Relaxed structures from a DFT study of the Ga vacancy at the As core of the 30° Shockley partial in GaAs (F-43m)

They can include metastable forms and reference structures, such as a clean host or a free molecule. Learned potentials proposed many of the starting structures, and made any amorphous part.

The defect in the dipole's cell (As288Ga287, net moment 1 μB), relaxed in r2SCAN:
575
Lattice="21.4436 -19.6645 0.9696 20.3312 19.6645 -0.8532 0 0 16.0337" pbc="T T T"
As 12.492 9.389 -0.358
Ga 28.726 10.251 -0.287
As 17.188 6.123 -0.182
As 24.153 6.128 -0.151
Ga 19.512 6.938 -0.151
Ga 26.459 6.948 -0.205
As 19.491 9.393 -0.162
As 26.432 9.404 -0.207
Ga 14.827 10.205 -0.231
Ga 21.81 10.212 -0.156
As 14.855 12.668 -0.203
As 21.912 2.852 -0.072
Ga 17.247 3.671 -0.12
Ga 24.218 3.674 -0.098
As 21.818 12.669 -0.12
Ga 17.188 13.483 -0.129
Ga 24.13 13.494 -0.148
As 24.166 15.95 -0.074
Ga 22.022 0.399 0.043
As 17.253 15.939 -0.042
Ga 19.584 16.775 -0.014
As 12.807 -0.464 0.119
Ga 26.862 -2.861 0.237
Ga 12.972 -2.907 0.276
As 29.296 -6.946 0.404
Ga 10.706 -6.191 0.444
As 31.644 -3.59 0.396
Ga 31.624 -6.073 0.498
As 10.702 -3.748 0.471
As 8.396 -6.971 0.604
Ga 6.136 -2.871 0.734
Ga 34 -2.81 0.864
Ga 3.935 0.458 0.926
As 6.21 -0.392 0.959
As 41.223 -0.426 1.107
Ga 38.933 0.409 1.167
As 4.214 2.891 1.218
As 34.162 -0.367 1.284
Ga 6.581 3.642 1.336
As 6.646 6.111 1.381
Ga 34.486 3.75 1.507
As 34.524 6.193 1.535
Ga 8.988 6.908 1.561
Ga 11.329 10.244 1.619
As 11.421 2.796 1.715
As 32.188 2.997 1.676
As 13.686 6.123 1.727
Ga 29.907 7.008 1.671
As 29.889 9.452 1.693
As 9.403 -0.528 1.818
Ga 13.729 3.666 1.81
Ga 27.678 3.683 1.85
As 27.622 6.142 1.79
Ga 16.014 6.941 1.808
As 16.002 9.398 1.787
As 22.962 9.39 1.845
Ga 18.328 10.212 1.84
Ga 25.27 10.209 1.807
As 25.264 12.661 1.841
As 18.422 2.853 1.907
As 25.381 2.857 1.909
Ga 20.738 3.667 1.918
As 20.676 6.12 1.862
Ga 22.99 6.937 1.853
As 18.345 12.669 1.877
Ga 20.666 13.49 1.895
As 23.217 -0.422 2.043
As 30.043 -0.41 1.954
Ga 18.537 0.403 2.045
Ga 25.518 0.403 2.007
As 20.72 15.947 1.98
Ga 23.039 16.782 1.961
As 16.224 -0.418 2.073
Ga 11.599 0.362 2.101
As 18.728 -16.791 2.213
Ga 21.04 -15.959 2.185
As 21.044 -3.687 2.184
Ga 16.396 -2.867 2.203
Ga 23.356 -2.874 2.189
As 21.105 -13.505 2.257
Ga 16.497 -12.669 2.313
Ga 23.424 -12.685 2.271
As 16.502 -10.219 2.331
As 23.451 -10.23 2.293
Ga 18.811 -9.406 2.29
Ga 25.778 -9.424 2.339
As 18.79 -6.954 2.268
As 25.771 -6.966 2.308
Ga 14.151 -6.146 2.341
Ga 21.102 -6.14 2.255
As 14.106 -3.696 2.293
As 28.054 -3.684 2.284
Ga 30.374 -2.823 2.321
Ga 11.865 -9.402 2.45
Ga 28.096 -6.141 2.38
Ga 32.169 0.655 2.378
As 30.452 -10.275 2.486
As 11.843 -6.947 2.465
As 32.794 -6.942 2.537
Ga 9.505 -2.857 2.45
Ga 7.231 -6.18 2.629
As 7.245 -3.74 2.698
Ga 35.136 -6.154 2.759
As 35.191 -3.696 2.846
Ga 37.548 -2.893 2.941
As 2.875 -0.416 2.962
Ga 0.574 0.415 3.03
Ga 7.536 0.417 2.992
As 37.789 -0.439 3.153
Ga 35.507 0.366 3.248
As 7.78 2.848 3.348
As 35.614 2.856 3.461
Ga 10.159 3.595 3.63
As 10.164 6.076 3.607
Ga 33.373 7.003 3.554
Ga 31.081 3.852 3.689
As 31.047 6.268 3.678
Ga 12.493 6.932 3.704
As 12.497 9.405 3.653
Ga 28.734 10.232 3.721
As 14.924 2.848 3.847
As 28.84 2.863 3.841
As 17.188 6.123 3.827
Ga 26.462 6.951 3.801
As 19.489 9.391 3.846
As 26.431 9.402 3.799
Ga 14.829 10.22 3.779
As 14.85 12.682 3.809
As 21.913 2.851 3.931
Ga 17.247 3.669 3.895
Ga 24.216 3.669 3.907
As 24.157 6.124 3.854
Ga 19.51 6.936 3.86
Ga 21.806 10.209 3.853
As 21.814 12.665 3.889
Ga 17.183 13.488 3.884
Ga 24.126 13.487 3.863
As 24.167 15.945 3.944
As 19.748 -0.419 4.041
Ga 22.048 0.399 4.031
Ga 28.913 0.381 3.978
As 17.239 15.944 3.978
Ga 19.568 16.776 3.999
As 26.628 -0.424 4.054
Ga 15.04 0.401 4.072
As 22.183 -16.786 4.182
Ga 17.576 -15.966 4.234
Ga 24.506 -15.951 4.204
As 17.575 -3.69 4.201
As 24.534 -3.697 4.217
Ga 19.876 -2.87 4.176
As 12.724 -0.437 4.169
As 17.639 -13.507 4.299
As 24.584 -13.498 4.278
Ga 19.949 -12.686 4.268
Ga 26.922 -12.7 4.345
As 19.967 -10.229 4.291
Ga 15.347 -9.41 4.344
Ga 22.283 -9.413 4.293
As 15.325 -6.963 4.326
As 22.269 -6.959 4.269
Ga 24.59 -6.151 4.296
Ga 17.629 -6.142 4.27
Ga 12.927 -2.88 4.291
Ga 26.851 -2.869 4.252
As 13.041 -10.221 4.421
As 26.955 -10.236 4.357
As 29.301 -6.941 4.41
As 31.661 -3.587 4.401
Ga 29.288 -9.416 4.463
Ga 10.667 -6.122 4.48
Ga 31.631 -6.071 4.503
As 10.623 -3.653 4.485
As 8.384 -6.986 4.609
Ga 6.149 -2.902 4.749
Ga 34.041 -2.846 4.857
As 6.331 -0.44 4.937
Ga 32.254 0.652 4.862
Ga 4.043 0.429 4.982
As 41.169 -0.424 5.13
Ga 38.876 0.412 5.203
As 4.236 2.883 5.227
As 34.377 -0.431 5.278
Ga 6.582 3.7 5.318
As 6.641 6.152 5.398
Ga 34.507 3.756 5.483
As 34.531 6.199 5.537
As 32.225 2.979 5.639
Ga 8.986 6.933 5.571
Ga 11.33 10.256 5.63
As 11.38 2.784 5.72
As 13.677 6.111 5.737
Ga 29.9 7.008 5.711
As 29.888 9.445 5.714
Ga 13.718 3.647 5.815
Ga 27.668 3.683 5.828
As 27.615 6.14 5.799
Ga 16.009 6.934 5.816
As 15.998 9.393 5.793
Ga 18.325 10.206 5.848
Ga 25.269 10.199 5.816
As 30.241 -0.351 5.949
As 18.439 2.855 5.913
As 25.373 2.854 5.918
Ga 20.749 3.669 5.926
As 20.681 6.121 5.869
Ga 22.993 6.934 5.859
As 22.96 9.386 5.853
As 25.257 12.648 5.854
As 18.342 12.662 5.883
Ga 20.662 13.484 5.902
As 16.306 -0.425 6.037
Ga 18.594 0.405 6.029
Ga 25.48 0.399 6.042
As 20.711 15.94 5.984
Ga 23.023 16.78 5.966
As 23.19 -0.427 6.063
As 18.714 -16.788 6.226
Ga 21.029 -15.958 6.196
As 21.043 -3.69 6.194
Ga 16.413 -2.876 6.196
Ga 23.354 -2.878 6.2
Ga 11.616 0.373 6.239
As 21.101 -13.502 6.266
Ga 16.503 -12.669 6.317
Ga 23.421 -12.678 6.281
As 16.504 -10.221 6.339
As 23.451 -10.223 6.303
Ga 18.813 -9.408 6.299
As 18.791 -6.956 6.277
As 25.779 -6.955 6.317
Ga 14.163 -6.166 6.334
Ga 21.102 -6.142 6.265
As 14.123 -3.716 6.263
As 28.077 -3.663 6.289
Ga 30.402 -2.785 6.32
Ga 11.875 -9.441 6.435
Ga 25.78 -9.415 6.35
As 11.865 -7.003 6.421
Ga 28.107 -6.126 6.387
As 30.452 -10.257 6.498
As 32.792 -6.933 6.55
Ga 7.228 -6.21 6.64
Ga 9.524 -3.004 6.609
As 7.225 -3.772 6.73
Ga 35.133 -6.147 6.78
As 35.177 -3.688 6.882
Ga 37.529 -2.877 6.963
As 2.844 -0.417 6.95
Ga 0.564 0.421 7.016
Ga 7.33 0.431 7.023
As 37.711 -0.417 7.205
As 9.507 -0.613 7.257
Ga 35.413 0.445 7.336
As 7.751 2.851 7.329
As 35.596 2.905 7.482
Ga 10.146 3.6 7.641
As 10.155 6.079 7.613
Ga 33.37 6.991 7.565
Ga 31.082 3.73 7.677
As 31.067 6.183 7.679
Ga 12.489 6.932 7.711
As 12.495 9.405 7.661
Ga 28.723 10.226 7.732
As 14.949 2.849 7.847
As 28.81 2.884 7.84
As 17.196 6.131 7.834
Ga 26.457 6.938 7.813
As 26.426 9.389 7.81
Ga 14.83 10.214 7.787
As 14.856 12.674 7.815
Ga 28.996 0.439 7.913
As 21.913 2.849 7.944
Ga 17.262 3.68 7.896
Ga 24.218 3.67 7.919
As 24.151 6.122 7.866
Ga 19.517 6.94 7.867
As 19.49 9.393 7.856
Ga 21.806 10.207 7.862
As 21.806 12.661 7.9
Ga 17.188 13.486 7.89
Ga 24.116 13.478 7.872
As 26.695 -0.413 8.031
Ga 15.217 0.41 8.043
As 17.249 15.942 7.978
As 24.137 15.931 7.951
Ga 19.579 16.776 8.008
As 12.974 -0.466 8.113
As 19.736 -0.42 8.064
Ga 22.034 0.397 8.054
As 22.182 -16.783 8.186
Ga 24.509 -15.951 8.201
As 17.575 -3.693 8.207
As 24.542 -3.691 8.225
Ga 19.875 -2.871 8.184
Ga 17.576 -15.959 8.252
As 17.637 -13.502 8.312
As 24.583 -13.498 8.284
Ga 19.949 -12.684 8.28
As 19.969 -10.228 8.302
Ga 22.286 -9.411 8.304
As 15.322 -6.972 8.333
As 22.273 -6.956 8.278
Ga 17.627 -6.146 8.279
Ga 24.596 -6.148 8.306
Ga 12.994 -2.926 8.279
Ga 26.861 -2.862 8.253
Ga 26.916 -12.689 8.361
As 13.031 -10.225 8.437
As 26.952 -10.229 8.373
Ga 15.341 -9.42 8.353
As 29.296 -6.939 8.423
As 31.644 -3.586 8.414
Ga 29.286 -9.412 8.476
Ga 10.732 -6.308 8.471
Ga 31.625 -6.069 8.516
As 10.763 -3.9 8.466
As 8.394 -7.005 8.616
Ga 6.1 -2.905 8.754
Ga 34 -2.807 8.881
As 6.137 -0.437 8.953
Ga 3.9 0.44 9.011
As 41.214 -0.426 9.137
Ga 38.927 0.411 9.189
As 4.214 2.883 9.236
As 34.163 -0.365 9.298
Ga 6.574 3.68 9.318
As 6.637 6.136 9.409
Ga 34.486 3.75 9.526
As 34.523 6.193 9.555
Ga 8.983 6.921 9.584
Ga 11.328 10.249 9.639
As 11.429 2.806 9.701
As 32.187 2.997 9.694
As 13.69 6.127 9.74
Ga 29.906 6.999 9.691
As 29.891 9.44 9.713
As 9.591 -0.624 9.788
Ga 13.745 3.671 9.81
As 27.62 6.137 9.809
Ga 16.018 6.944 9.823
As 16.002 9.4 9.804
Ga 25.273 10.207 9.823
As 18.433 2.855 9.925
As 25.38 2.855 9.928
Ga 20.746 3.671 9.936
Ga 27.677 3.679 9.868
As 20.681 6.123 9.88
Ga 22.994 6.938 9.871
As 22.964 9.391 9.862
Ga 18.328 10.212 9.858
As 18.343 12.668 9.896
As 25.269 12.658 9.856
Ga 20.663 13.488 9.916
As 30.04 -0.409 9.972
Ga 11.781 0.39 10.038
Ga 25.517 0.401 10.026
As 20.713 15.944 10.002
Ga 23.03 16.777 9.986
As 16.308 -0.426 10.087
As 23.216 -0.422 10.064
Ga 18.596 0.407 10.066
As 18.724 -16.789 10.233
Ga 21.036 -15.958 10.205
As 21.045 -3.687 10.203
Ga 16.431 -2.878 10.211
Ga 23.358 -2.874 10.207
As 21.103 -13.503 10.277
Ga 16.496 -12.67 10.331
Ga 23.424 -12.685 10.292
As 23.449 -10.23 10.315
Ga 18.811 -9.407 10.308
As 18.791 -6.955 10.286
As 25.77 -6.967 10.333
Ga 14.173 -6.176 10.348
Ga 21.103 -6.14 10.273
As 14.148 -3.728 10.279
As 28.052 -3.683 10.303
Ga 30.372 -2.823 10.339
As 16.502 -10.221 10.35
Ga 25.778 -9.426 10.37
Ga 28.094 -6.14 10.401
Ga 9.566 -3.014 10.39
Ga 32.168 0.655 10.394
As 30.45 -10.266 10.509
Ga 11.881 -9.45 10.474
As 11.876 -7.01 10.487
As 32.793 -6.939 10.556
Ga 7.239 -6.191 10.636
As 7.26 -3.748 10.701
Ga 35.135 -6.153 10.778
Ga 7.506 0.387 10.843
As 35.189 -3.695 10.865
Ga 37.544 -2.892 10.961
As 2.842 -0.425 11.021
Ga 0.553 0.416 11.069
As 37.782 -0.438 11.173
Ga 35.501 0.367 11.268
As 7.799 2.807 11.302
As 35.612 2.857 11.481
Ga 10.168 3.567 11.635
As 10.164 6.054 11.618
Ga 33.376 6.998 11.582
Ga 31.081 3.85 11.709
As 31.048 6.266 11.699
Ga 12.489 6.92 11.718
As 12.494 9.396 11.67
Ga 28.738 10.234 11.739
As 17.19 6.124 11.844
Ga 26.465 6.953 11.819
As 26.435 9.407 11.817
Ga 14.825 10.214 11.797
As 14.847 12.677 11.827
As 14.927 2.846 11.857
As 28.839 2.863 11.86
Ga 17.253 3.672 11.91
Ga 24.219 3.672 11.926
As 24.16 6.128 11.873
Ga 19.514 6.939 11.877
As 19.493 9.394 11.864
Ga 21.812 10.213 11.871
As 21.824 12.67 11.906
Ga 17.179 13.485 11.903
Ga 24.138 13.495 11.878
Ga 28.911 0.381 11.997
As 21.916 2.853 11.951
As 17.234 15.941 11.997
As 24.193 15.952 11.955
Ga 19.563 16.773 12.02
As 12.823 -0.469 12.096
As 19.758 -0.417 12.079
As 26.626 -0.424 12.074
Ga 15.122 0.408 12.06
Ga 22.055 0.401 12.059
As 22.182 -16.786 12.202
Ga 24.51 -15.957 12.215
As 17.581 -3.691 12.226
As 24.532 -3.695 12.238
Ga 19.881 -2.869 12.197
Ga 17.573 -15.964 12.254
As 17.636 -13.505 12.319
As 24.584 -13.504 12.3
Ga 19.946 -12.684 12.287
As 19.964 -10.227 12.311
Ga 22.28 -9.411 12.312
As 22.266 -6.957 12.289
Ga 17.634 -6.143 12.292
Ga 24.588 -6.149 12.317
Ga 12.987 -2.913 12.263
Ga 26.849 -2.868 12.271
Ga 26.926 -12.723 12.386
As 26.957 -10.252 12.389
Ga 15.349 -9.412 12.366
As 15.33 -6.964 12.351
As 29.299 -6.944 12.431
As 10.688 -3.689 12.439
As 31.658 -3.589 12.419
As 13.046 -10.229 12.459
Ga 29.286 -9.42 12.487
Ga 10.692 -6.169 12.482
Ga 31.629 -6.073 12.522
As 8.394 -6.977 12.624
Ga 6.174 -2.87 12.749
Ga 34.038 -2.848 12.875
Ga 32.252 0.65 12.88
As 6.443 -0.42 12.958
Ga 4.105 0.414 12.992
As 41.149 -0.427 13.157
Ga 38.861 0.413 13.226
As 4.242 2.865 13.239
As 34.374 -0.433 13.297
Ga 6.607 3.584 13.323
As 6.662 6.068 13.426
Ga 34.507 3.756 13.505
As 34.531 6.197 13.564
Ga 8.99 6.903 13.588
Ga 11.326 10.243 13.647
As 11.339 2.689 13.727
As 32.225 2.977 13.657
Ga 29.902 7.015 13.729
As 29.89 9.455 13.735
Ga 13.698 3.601 13.832
Ga 27.669 3.687 13.846
As 13.659 6.078 13.75
As 27.617 6.145 13.818
Ga 15.997 6.915 13.832
As 15.991 9.379 13.81
Ga 25.287 10.226 13.833
As 18.435 2.857 13.932
As 25.374 2.857 13.937
Ga 20.749 3.673 13.944
As 20.686 6.127 13.887
Ga 23 6.946 13.877
As 22.974 9.403 13.87
Ga 18.321 10.199 13.865
As 18.343 12.657 13.899
As 25.291 12.688 13.868
Ga 20.665 13.483 13.918
As 30.24 -0.353 13.966
As 20.721 15.939 13.997
Ga 23.038 16.775 13.976
As 16.28 -0.422 14.076
As 23.19 -0.424 14.091
Ga 11.635 0.238 14.099
Ga 18.579 0.407 14.061
Ga 25.481 0.402 14.064
As 18.713 -16.788 14.244
Ga 21.028 -15.957 14.213
As 21.04 -3.688 14.218
Ga 16.409 -2.874 14.217
Ga 23.352 -2.875 14.221
As 21.099 -13.502 14.284
Ga 16.502 -12.665 14.338
Ga 23.418 -12.678 14.297
As 23.45 -10.223 14.32
Ga 18.811 -9.405 14.32
As 18.788 -6.953 14.302
As 25.778 -6.957 14.336
Ga 21.1 -6.14 14.286
As 14.117 -3.702 14.291
As 28.076 -3.664 14.307
Ga 30.401 -2.787 14.338
As 16.503 -10.216 14.364
Ga 25.78 -9.418 14.371
Ga 14.165 -6.152 14.355
Ga 28.106 -6.127 14.405
As 30.451 -10.281 14.515
Ga 11.874 -9.422 14.465
As 11.862 -6.973 14.461
Ga 9.628 -2.879 14.51
As 32.789 -6.943 14.567
Ga 7.271 -6.147 14.655
As 7.307 -3.667 14.73
Ga 35.129 -6.153 14.797
As 35.174 -3.693 14.899
As 2.86 -0.422 14.937
Ga 37.525 -2.881 14.98
Ga 0.574 0.422 15.019
As 37.704 -0.42 15.226
As 7.839 0.18 15.203
Ga 35.408 0.443 15.355
As 7.786 2.738 15.386
As 35.597 2.902 15.5
As 10.155 6.038 15.625
Ga 33.369 7.002 15.585
Ga 10.172 3.545 15.683
Ga 31.083 3.733 15.694
As 31.068 6.187 15.696
Ga 12.485 6.911 15.728
Ga 28.999 0.441 15.93
As 14.923 2.843 15.87
As 28.812 2.887 15.857
As 26.699 -0.411 16.049
Ga 15.099 0.4 16.05
As 19.718 -0.417 16.093
As 22.191 -16.783 16.199
Ga 24.518 -15.949 16.212
As 17.559 -3.684 16.237
As 24.543 -3.689 16.242
Ga 19.864 -2.869 16.206
Ga 17.576 -15.96 16.269
As 17.637 -13.502 16.329
As 24.586 -13.498 16.295
Ga 19.947 -12.683 16.297
As 19.969 -10.227 16.319
Ga 22.285 -9.411 16.32
As 22.273 -6.956 16.295
Ga 17.619 -6.138 16.302
Ga 24.595 -6.145 16.321
Ga 26.928 -12.717 16.369
As 26.957 -10.249 16.383
Ga 15.337 -9.406 16.375
As 15.312 -6.954 16.362
As 13.026 -10.21 16.463
Ga 29.287 -9.422 16.489
